Relaxed structures from a DFT study of the reaction SiCl2(g) + Cl* → SiCl3* (insertion in a surface bond) at a surface Si atom on Cl-covered Si(001)-2×1, with one Ge atom just under the site

They can include metastable forms and reference structures, such as a clean host or a free molecule. Learned potentials proposed many of the starting structures, and made any amorphous part.

A slab (Cl18GeH32Si112), relaxed in r2SCAN+rVV10 with the first 64 atoms held:
163
Lattice="15.3748 0 0 0 15.3748 0 0 0 27.5" pbc="T T F"
H 1.922 0.789 6
H 5.766 0.789 6
H 9.609 0.789 6
H 13.453 0.789 6
H 1.922 3.055 6
H 5.766 3.055 6
H 9.609 3.055 6
H 13.453 3.055 6
H 1.922 4.633 6
H 5.766 4.633 6
H 9.609 4.633 6
H 13.453 4.633 6
H 1.922 6.899 6
H 5.766 6.899 6
H 9.609 6.899 6
H 13.453 6.899 6
H 1.922 8.476 6
H 5.766 8.476 6
H 9.609 8.476 6
H 13.453 8.476 6
H 1.922 10.742 6
H 5.766 10.742 6
H 9.609 10.742 6
H 13.453 10.742 6
H 1.922 12.32 6
H 5.766 12.32 6
H 9.609 12.32 6
H 13.453 12.32 6
H 1.922 14.586 6
H 5.766 14.586 6
H 9.609 14.586 6
H 13.453 14.586 6
Si 1.922 1.922 6.968
Si 5.766 1.922 6.968
Si 9.609 1.922 6.968
Si 13.453 1.922 6.968
Si 1.922 5.766 6.968
Si 5.766 5.766 6.968
Si 9.609 5.766 6.968
Si 13.453 5.766 6.968
Si 1.922 9.609 6.968
Si 5.766 9.609 6.968
Si 9.609 9.609 6.968
Si 13.453 9.609 6.968
Si 1.922 13.453 6.968
Si 5.766 13.453 6.968
Si 9.609 13.453 6.968
Si 13.453 13.453 6.968
Si 0 1.922 8.327
Si 3.844 1.922 8.327
Si 7.687 1.922 8.327
Si 11.531 1.922 8.327
Si 0 5.766 8.327
Si 3.844 5.766 8.327
Si 7.687 5.766 8.327
Si 11.531 5.766 8.327
Si 0 9.609 8.327
Si 3.844 9.609 8.327
Si 7.687 9.609 8.327
Si 11.531 9.609 8.327
Si 0 13.453 8.327
Si 3.844 13.453 8.327
Si 7.687 13.453 8.327
Si 11.531 13.453 8.327
Si 3.875 0 9.685
Si 7.658 0 9.685
Si 11.562 0 9.684
Si 15.345 0 9.684
Si 3.871 3.842 9.682
Si 7.657 3.844 9.685
Si 11.562 3.843 9.684
Si 15.342 3.844 9.684
Si 3.871 7.688 9.682
Si 7.657 7.687 9.685
Si 11.563 7.688 9.683
Si 15.343 7.688 9.684
Si 3.875 11.531 9.684
Si 7.657 11.531 9.684
Si 11.563 11.531 9.683
Si 15.345 11.531 9.684
Si 1.923 0 10.965
Si 9.61 0.001 10.966
Si 1.92 3.843 10.964
Si 9.611 3.842 10.964
Si 1.92 7.688 10.964
Si 9.611 7.688 10.964
Si 1.923 11.531 10.965
Si 9.611 11.532 10.963
Si 5.767 0 11.121
Si 13.454 0 11.119
Si 5.762 3.84 11.116
Si 13.452 3.844 11.121
Si 5.761 7.69 11.115
Si 13.452 7.686 11.121
Si 5.766 11.531 11.12
Si 13.454 11.532 11.118
Si 1.922 1.922 12.288
Si 9.611 1.923 12.291
Si 1.912 5.766 12.285
Si 9.624 5.765 12.28
Si 1.922 9.609 12.288
Si 9.613 9.611 12.285
Si 1.923 13.453 12.288
Si 9.611 13.453 12.287
Si 5.765 1.922 12.519
Si 13.455 1.921 12.516
Si 5.735 5.765 12.5
Si 13.452 5.765 12.521
Si 5.763 9.609 12.517
Si 13.456 9.61 12.515
Si 5.765 13.453 12.517
Si 13.455 13.453 12.516
Si 0.094 1.922 13.769
Si 3.75 1.922 13.769
Si 7.781 1.912 13.772
Si 11.442 1.92 13.77
Si 0.09 5.765 13.772
Si 3.738 5.765 13.766
Ge 7.761 5.758 13.789
Si 11.438 5.764 13.773
Si 0.094 9.609 13.769
Si 3.75 9.609 13.77
Si 7.782 9.622 13.763
Si 11.442 9.614 13.766
Si 0.094 13.452 13.768
Si 3.751 13.453 13.77
Si 7.781 13.452 13.767
Si 11.441 13.453 13.768
Si 0.713 -0.001 14.982
Si 3.132 0 14.983
Si 0.712 3.842 14.985
Si 3.131 3.843 14.984
Si 8.412 3.809 15.01
Si 10.829 3.838 14.991
Si 0.711 7.688 14.984
Si 3.13 7.687 14.984
Si 8.415 7.719 14.985
Si 10.831 7.694 14.985
Si 0.712 11.531 14.983
Si 3.132 11.531 14.984
Si 8.403 11.537 14.983
Si 10.821 11.533 14.984
Si 8.402 15.368 14.983
Si 10.821 15.373 14.983
Cl 0.007 -0.001 16.915
Cl 3.837 0.003 16.916
Cl 11.524 -0.001 16.917
Cl 0.011 3.841 16.921
Cl 7.705 3.815 16.942
Cl 11.547 3.846 16.919
Cl 3.845 3.851 16.913
Cl 0.006 7.688 16.918
Cl 3.843 7.681 16.914
Cl 7.675 7.748 16.92
Cl 11.538 7.707 16.919
Cl 0.007 11.53 16.916
Cl 3.836 11.529 16.917
Cl 7.7 11.53 16.917
Cl 11.521 11.527 16.918
Cl 7.697 15.368 16.916
Si 9.093 6.309 19.377
Cl 7.129 5.95 20.006
Cl 9.422 8.218 20.162
